Relaxed crystal structures

CuZn2GaTe4 (I-4), relaxed in r2SCAN+rVV10:
{"group": "I-4", "cell": {"a": 6.035, "c": 12.079}, "sites": [["Cu", "2a", 0, 0, 0], ["Zn", "2b", 0, 0, 0.5], ["Zn", "2c", 0, 0.5, 0.25], ["Ga", "2d", 0, 0.5, 0.75], ["Te", "8g", 0.2452, 0.2442, 0.1217]]}
